Relaxed structures: R3m MoS2(0001) on Fm-3m LaN(100)

5 cells of MoS2(0001) on 3 of LaN(100), with [10-10] along [001]; the film is strained by −0.1% and −3.9% in the plane and +1.5% along its normal. The learned potential PET-MAD placed the film on the substrate, for up to three pairs of terminations. DFT then relaxed up to 6 Å on each side of the interface, with the rest of the substrate held and the rest of the film rigid, and the same atoms of each slab alone.

The interface (27 La, 20 Mo, 27 N and 40 S atoms), relaxed in r2SCAN+rVV10:
114
Lattice="3.7406 3.7406 0 -7.4812 3.7406 0 0 0 60.48" pbc="T T F"
La 0.002 0.002 7.417
La -3.738 3.743 7.417
La 0.002 3.743 7.417
N -1.877 1.858 7.511
N -5.617 5.598 7.511
N -1.877 5.598 7.511
N -0.004 0.003 9.863
La -1.868 1.871 9.944
N -3.744 3.743 9.863
N -0.004 3.743 9.863
La -5.608 5.611 9.944
La -1.867 5.611 9.944
La 0 0 12.538
N -1.87 1.87 12.538
N 1.87 1.87 12.538
La -3.741 3.741 12.538
La 0 3.741 12.538
N -1.87 5.611 12.538
N 0 0 15.183
La -1.87 1.87 15.183
La 1.87 1.87 15.183
N -3.741 3.741 15.183
N 0 3.741 15.183
La -1.87 5.611 15.183
La 0 0 17.828
N -1.87 1.87 17.828
N 1.87 1.87 17.828
La -3.741 3.741 17.828
La 0 3.741 17.828
N -1.87 5.611 17.828
N 0 0 20.473
La -1.87 1.87 20.473
La 1.87 1.87 20.473
N -3.741 3.741 20.473
N 0 3.741 20.473
La -1.87 5.611 20.473
La 0 0 23.118
N -1.87 1.87 23.118
N 1.87 1.87 23.118
La -3.741 3.741 23.118
La 0 3.741 23.118
N -1.87 5.611 23.118
La -1.852 1.864 25.783
N -3.733 3.74 25.843
N 0.007 3.739 25.844
La -5.596 5.609 25.784
La -1.861 5.6 25.782
N -3.737 7.475 25.838
N -1.99 1.903 28.158
N 1.73 1.882 28.16
N -1.927 5.701 28.158
La -7.419 3.739 28.381
La -3.72 3.698 28.367
La 0.054 3.733 28.38
S -0.581 2.412 31.278
S 2.412 3.162 31.277
S -5.804 3.903 31.271
S -2.814 4.665 31.282
S 0.161 5.419 31.271
Mo -0.065 0.679 32.861
Mo -2.315 2.921 32.863
Mo 0.678 3.675 32.859
Mo -4.561 5.167 32.861
Mo -1.568 5.915 32.868
S -0.575 2.415 34.435
S 2.415 3.166 34.434
S -5.814 3.913 34.44
S -2.825 4.657 34.44
S 0.171 5.407 34.44
S -1.857 1.133 37.556
S 1.136 1.881 37.556
S -4.101 3.377 37.556
S -1.109 4.125 37.556
S -3.353 6.37 37.556
Mo -0.601 2.389 39.129
Mo 2.392 3.137 39.129
Mo -5.838 3.885 39.129
Mo -2.845 4.633 39.129
Mo 0.147 5.381 39.129
S -1.855 1.134 40.701
S 1.138 1.883 40.701
S -4.099 3.379 40.701
S -1.107 4.127 40.701
S -3.351 6.371 40.701
S -0.111 0.634 43.849
S -2.356 2.879 43.849
S 0.637 3.627 43.849
S -4.6 5.123 43.849
S -1.608 5.871 43.849
Mo -1.848 1.142 45.422
Mo 1.145 1.89 45.422
Mo -4.092 3.386 45.422
Mo -1.1 4.134 45.422
Mo -3.344 6.379 45.422
S -0.109 0.636 46.994
S -2.353 2.88 46.994
S 0.639 3.628 46.994
S -4.598 5.124 46.994
S -1.605 5.872 46.994
S -0.654 2.341 50.03
S 2.339 3.089 50.03
S -5.891 3.837 50.03
S -2.898 4.585 50.03
S 0.094 5.333 50.03
Mo -0.146 0.602 51.602
Mo -2.391 2.847 51.602
Mo 0.602 3.595 51.602
Mo -4.635 5.091 51.602
Mo -1.643 5.839 51.602
S -0.652 2.341 53.175
S 2.341 3.089 53.175
S -5.889 3.837 53.175
S -2.896 4.586 53.175
S 0.096 5.334 53.175

The strained slab of R3m MoS2(0001) alone (20 Mo and 40 S atoms), relaxed in r2SCAN+rVV10:
60
Lattice="3.7406 3.7406 0 -7.4812 3.7406 0 0 0 35.84" pbc="T T F"
S -0.568 2.426 7.021
S 2.424 3.175 7.02
S -5.805 3.923 7.02
S -2.813 4.671 7.02
S 0.18 5.42 7.02
Mo -0.063 0.688 8.592
Mo -2.307 2.932 8.592
Mo 0.685 3.68 8.592
Mo -4.552 5.176 8.592
Mo -1.559 5.925 8.592
S -0.57 2.426 10.164
S 2.422 3.174 10.164
S -5.808 3.922 10.164
S -2.815 4.67 10.164
S 0.177 5.418 10.164
S -1.857 1.14 13.201
S 1.135 1.888 13.201
S -4.102 3.384 13.201
S -1.109 4.132 13.201
S -3.354 6.376 13.201
Mo -0.601 2.395 14.774
Mo 2.391 3.143 14.774
Mo -5.838 3.892 14.774
Mo -2.846 4.64 14.774
Mo 0.147 5.388 14.774
S -1.855 1.141 16.346
S 1.137 1.889 16.346
S -4.099 3.385 16.346
S -1.107 4.133 16.346
S -3.351 6.378 16.346
S -0.112 0.641 19.494
S -2.356 2.885 19.494
S 0.636 3.633 19.494
S -4.6 5.13 19.494
S -1.608 5.878 19.494
Mo -1.848 1.148 21.067
Mo 1.144 1.897 21.067
Mo -4.093 3.393 21.067
Mo -1.1 4.141 21.067
Mo -3.344 6.385 21.067
S -0.11 0.642 22.639
S -2.354 2.887 22.639
S 0.639 3.635 22.639
S -4.598 5.131 22.639
S -1.606 5.879 22.639
S -0.654 2.347 25.675
S 2.338 3.095 25.675
S -5.891 3.844 25.675
S -2.899 4.592 25.675
S 0.094 5.34 25.675
Mo -0.147 0.609 27.247
Mo -2.391 2.853 27.247
Mo 0.601 3.601 27.247
Mo -4.636 5.098 27.247
Mo -1.643 5.846 27.247
S -0.652 2.348 28.82
S 2.34 3.096 28.82
S -5.889 3.844 28.82
S -2.897 4.592 28.82
S 0.096 5.34 28.82
